Relaxed structures: Pnma TiSi(210) on P42/mnm MgSb2O6(101)

2 cells of TiSi(210) on 2 of MgSb2O6(101), with [1-20] along [010]; the film is strained by +3.8% and −4.5% in the plane and −0.1% along its normal. The learned potential PET-MAD placed the film on the substrate, for up to three pairs of terminations. DFT then relaxed up to 6 Å on each side of the interface, with the rest of the substrate held and the rest of the film rigid, and the same atoms of each slab alone.

The interface (20 Mg, 120 O, 40 Sb, 40 Si and 40 Ti atoms), relaxed in r2SCAN+rVV10:
260
Lattice="9.3006 0 0 0 10.3565 0 0 0 48" pbc="T T F"
O 4.095 0.192 7.395
O 8.745 0.192 7.395
O 1.18 3.692 7.569
O 5.83 3.692 7.569
Mg 0.129 2.051 7.814
Mg 4.78 2.051 7.814
O 3.796 7.852 8.769
O 8.446 7.852 8.769
O 3.298 2.669 8.98
O 7.949 2.669 8.98
Sb 2.152 4.391 9.024
Sb 6.802 4.391 9.024
O 1.409 6.168 9.047
O 6.059 6.168 9.047
Sb 4.558 9.648 8.972
Sb 9.208 9.648 8.972
O 1.102 0.926 9.14
O 5.753 0.926 9.14
O 3.735 5.082 10.034
O 8.385 5.082 10.034
Sb 0.005 6.855 10.253
Sb 4.656 6.855 10.253
O 3.324 10.294 10.322
O 7.974 10.294 10.322
Sb 2.369 1.656 10.426
Sb 7.019 1.656 10.426
O 0.951 8.641 10.357
O 5.601 8.641 10.357
O 1.41 3.399 10.538
O 6.06 3.399 10.538
O 3.261 7.42 11.605
O 7.911 7.42 11.605
O 3.73 2.294 11.681
O 8.38 2.294 11.681
Mg 2.32 9.244 11.748
Mg 6.97 9.244 11.748
Mg 4.631 4.126 11.751
Mg 9.282 4.126 11.751
O 0.916 5.941 11.804
O 5.566 5.941 11.804
O 1.411 0.73 11.886
O 6.062 0.73 11.886
O 3.204 4.743 13.022
O 7.854 4.743 13.022
O 3.759 9.914 13.041
O 8.409 9.914 13.041
Sb 0 1.343 13.13
Sb 4.65 1.343 13.13
Sb 2.325 6.522 13.13
Sb 6.975 6.522 13.13
O 0.921 3.089 13.284
O 5.571 3.089 13.284
O 1.404 8.267 13.284
O 6.055 8.267 13.284
O 3.246 2.005 14.369
O 7.896 2.005 14.369
O 3.729 7.184 14.369
O 8.38 7.184 14.369
Sb 2.325 3.751 14.523
Sb 6.975 3.751 14.523
Sb 0 8.929 14.523
Sb 4.65 8.929 14.523
O 0.888 0.357 14.62
O 5.539 0.357 14.62
O 1.437 5.535 14.62
O 6.087 5.535 14.62
O 3.729 4.35 15.793
O 8.38 4.35 15.793
O 3.246 9.528 15.793
O 7.896 9.528 15.793
Mg 2.325 1.002 15.904
Mg 6.975 1.002 15.904
Mg 0 6.18 15.904
Mg 4.65 6.18 15.904
O 1.404 2.832 16.015
O 6.055 2.832 16.015
O 0.921 8.011 16.015
O 5.571 8.011 16.015
O 3.762 1.647 17.188
O 8.412 1.647 17.188
O 3.213 6.825 17.188
O 7.864 6.825 17.188
Sb 0 3.431 17.285
Sb 4.65 3.431 17.285
Sb 2.325 8.61 17.285
Sb 6.975 8.61 17.285
O 1.404 -0.001 17.439
O 6.055 -0.001 17.439
O 0.921 5.177 17.439
O 5.571 5.177 17.439
O 3.246 4.093 18.524
O 7.896 4.093 18.524
O 3.729 9.271 18.524
O 8.38 9.271 18.524
Sb 0 0.661 18.678
Sb 4.65 0.661 18.678
Sb 2.325 5.839 18.678
Sb 6.975 5.839 18.678
O 0.888 2.445 18.775
O 5.539 2.445 18.775
O 1.437 7.623 18.775
O 6.087 7.623 18.775
O 3.246 1.26 19.948
O 7.896 1.26 19.948
O 3.729 6.438 19.948
O 8.38 6.438 19.948
Mg 2.325 3.09 20.059
Mg 6.975 3.09 20.059
Mg 0 8.268 20.059
Mg 4.65 8.268 20.059
O 1.404 4.92 20.17
O 6.055 4.92 20.17
O 0.921 10.098 20.17
O 5.571 10.098 20.17
O 3.762 3.735 21.343
O 8.412 3.735 21.343
O 3.213 8.914 21.343
O 7.864 8.914 21.343
Sb 2.325 0.341 21.44
Sb 6.975 0.341 21.44
Sb 0 5.519 21.44
Sb 4.65 5.519 21.44
O 1.404 2.087 21.594
O 6.055 2.087 21.594
O 0.921 7.265 21.594
O 5.571 7.265 21.594
O 3.712 1.004 22.695
O 8.36 1.014 22.677
O 3.28 6.196 22.721
O 7.915 6.186 22.723
Sb 4.655 2.747 22.818
Sb -0.001 2.754 22.831
Sb 2.329 7.932 22.84
Sb 6.966 7.925 22.838
O 0.911 4.536 22.898
O 5.551 4.538 22.913
O 1.43 9.693 22.924
O 6.079 9.701 22.93
O 3.3 3.383 24.118
O 7.925 3.371 24.145
O 8.356 8.507 24.129
Mg 9.279 0.003 24.219
O 0.975 1.787 24.224
Mg 2.363 5.195 24.23
Mg 6.979 5.174 24.245
O 3.713 8.524 24.159
Mg 4.668 0.018 24.27
O 5.595 1.835 24.265
O 1.376 6.981 24.309
O 6.027 6.987 24.348
O 7.885 0.698 25.506
Sb 2.305 2.432 25.54
O 1.257 4.123 25.508
O 3.236 0.674 25.582
Sb 6.931 2.44 25.602
Sb 0.009 7.586 25.6
O 5.918 4.186 25.697
Sb 4.704 7.673 25.664
O 0.95 9.336 25.733
O 8.242 5.797 25.832
O 5.679 9.371 25.783
O 3.583 5.929 25.897
O 3.388 3.233 26.94
O 3.412 8.466 26.95
O 1.253 1.606 26.957
O 5.9 1.558 26.985
O 8.114 3.141 26.995
Sb 0.17 4.554 27.036
O 0.91 6.607 27.028
O 8.078 8.263 26.95
Sb 2.175 10.172 27.031
Sb 4.694 4.659 27.122
Sb 6.994 10.186 27.072
O 5.537 6.749 27.179
Mg 7.366 6.592 27.591
Mg 2.612 6.917 27.697
O 7.482 5.118 28.943
O 2.525 5.638 29.207
O 1.238 8.309 29.215
O 5.592 9.591 29.239
Si 6.106 3.099 29.839
Si 1.508 4.421 29.863
Si 1.756 9.816 29.912
Ti 8.515 3.437 30.041
Si 6.455 8.343 30.023
Ti 4.022 4.543 30.195
Ti 8.899 8.374 30.304
Ti 4.126 9.723 30.433
Si 9.148 0.785 30.505
Ti 6.825 5.747 30.548
Ti 6.647 0.556 30.683
Si 4.448 1.871 30.72
Ti 2.004 2.103 30.723
Si 4.647 7.056 30.813
Ti 2.131 7.174 30.754
Si 0.003 5.916 30.896
Si 8.333 4.444 32.428
Si 8.348 9.715 32.428
Si 3.688 3.312 32.46
Si 3.698 8.463 32.549
Ti 6.154 3.217 32.561
Ti 1.509 9.739 32.608
Ti 1.522 4.545 32.651
Ti 6.176 8.434 32.654
Ti 8.844 1.978 33.014
Ti 4.192 0.636 33.097
Ti 4.189 5.788 33.056
Ti 8.833 7.202 33.095
Si 6.655 0.768 33.236
Si 6.664 5.921 33.22
Si 2.007 1.864 33.255
Si 2.005 7.025 33.282
Si 1.114 3.336 34.886
Si 5.769 4.442 34.856
Si 1.116 8.526 34.881
Si 5.772 9.634 34.883
Ti 3.583 3.244 35.041
Ti 8.235 4.55 35.042
Ti 3.583 8.422 35.041
Ti 8.235 9.728 35.042
Ti 1.623 0.644 35.493
Ti 6.277 1.954 35.492
Ti 1.623 5.822 35.493
Ti 6.277 7.132 35.492
Si 4.094 0.748 35.658
Si 8.739 1.864 35.656
Si 4.094 5.927 35.658
Si 8.739 7.043 35.656
Si 7.883 3.376 37.267
Si 3.233 4.414 37.267
Si 7.883 8.554 37.267
Si 3.233 9.592 37.267
Ti 1.038 3.22 37.466
Ti 5.689 4.565 37.465
Ti 1.038 8.398 37.466
Ti 5.689 9.743 37.465
Ti 8.392 0.664 37.939
Ti 3.742 1.945 37.939
Ti 8.392 5.842 37.939
Ti 3.742 7.123 37.939
Si 1.56 0.682 38.042
Si 6.21 1.928 38.042
Si 1.56 5.861 38.042
Si 6.21 7.106 38.042
Ti 7.854 3.233 39.772
Ti 3.204 4.556 39.772
Ti 7.854 8.412 39.772
Ti 3.204 9.734 39.772
Si 5.366 3.273 39.939
Si 0.716 4.518 39.935
Si 5.366 8.451 39.939
Si 0.716 9.696 39.935
Ti 5.878 0.622 40.139
Ti 1.228 1.992 40.138
Ti 5.878 5.8 40.139
Ti 1.228 7.17 40.138
Si 8.303 0.77 40.635
Si 3.653 1.841 40.637
Si 8.303 5.949 40.635
Si 3.653 7.02 40.637

The strained slab of Pnma TiSi(210) alone (40 Si and 40 Ti atoms), relaxed in r2SCAN+rVV10:
80
Lattice="9.3006 0 0 0 10.3565 0 0 0 24" pbc="T T F"
Si 7.223 3.303 6.648
Si 2.573 4.387 6.649
Si 7.223 8.482 6.648
Si 2.573 9.565 6.649
Ti 0.347 3.164 7.121
Ti 4.997 4.526 7.121
Ti 0.347 8.342 7.121
Ti 4.997 9.704 7.121
Si 0.847 0.646 7.304
Si 5.498 1.866 7.305
Si 0.847 5.824 7.304
Si 5.498 7.044 7.305
Ti 7.667 0.591 7.477
Ti 3.016 1.921 7.478
Ti 7.667 5.769 7.477
Ti 3.016 7.099 7.478
Si 4.637 3.204 9.206
Si 9.287 4.486 9.206
Si 4.637 8.383 9.206
Si 9.287 9.665 9.206
Ti 7.114 3.19 9.337
Ti 2.464 4.501 9.338
Ti 7.114 8.368 9.337
Ti 2.464 9.679 9.338
Ti 5.137 0.565 9.787
Ti 0.486 1.947 9.786
Ti 5.137 5.744 9.787
Ti 0.486 7.125 9.786
Si 7.6 0.718 9.995
Si 2.951 1.794 9.997
Si 7.6 5.896 9.995
Si 2.951 6.973 9.997
Si 2.067 3.29 11.607
Si 6.72 4.399 11.607
Si 2.068 8.468 11.607
Si 6.72 9.577 11.607
Ti 4.537 3.197 11.774
Ti 9.189 4.503 11.775
Ti 4.537 8.376 11.774
Ti 9.189 9.681 11.775
Ti 2.577 0.597 12.225
Ti 7.231 1.907 12.225
Ti 2.577 5.776 12.225
Ti 7.231 7.085 12.225
Si 5.048 0.702 12.391
Si 0.393 1.817 12.389
Si 5.048 5.88 12.391
Si 0.393 6.996 12.389
Si 8.838 3.329 14
Si 4.188 4.367 14
Si 8.838 8.507 14
Si 4.188 9.545 14
Ti 1.992 3.173 14.199
Ti 6.643 4.518 14.198
Ti 1.992 8.351 14.199
Ti 6.643 9.696 14.198
Ti 0.046 0.617 14.672
Ti 4.696 1.898 14.672
Ti 0.046 5.796 14.672
Ti 4.696 7.077 14.672
Si 2.514 0.635 14.774
Si 7.164 1.881 14.774
Si 2.514 5.814 14.774
Si 7.164 7.059 14.774
Ti 8.808 3.187 16.505
Ti 4.158 4.509 16.504
Ti 8.808 8.365 16.505
Ti 4.158 9.687 16.504
Si 6.32 3.226 16.672
Si 1.67 4.471 16.668
Si 6.32 8.405 16.672
Si 1.67 9.649 16.668
Ti 6.832 0.575 16.872
Ti 2.182 1.945 16.871
Ti 6.832 5.753 16.872
Ti 2.182 7.123 16.871
Si 9.257 0.723 17.368
Si 4.607 1.795 17.37
Si 9.257 5.902 17.368
Si 4.607 6.973 17.37
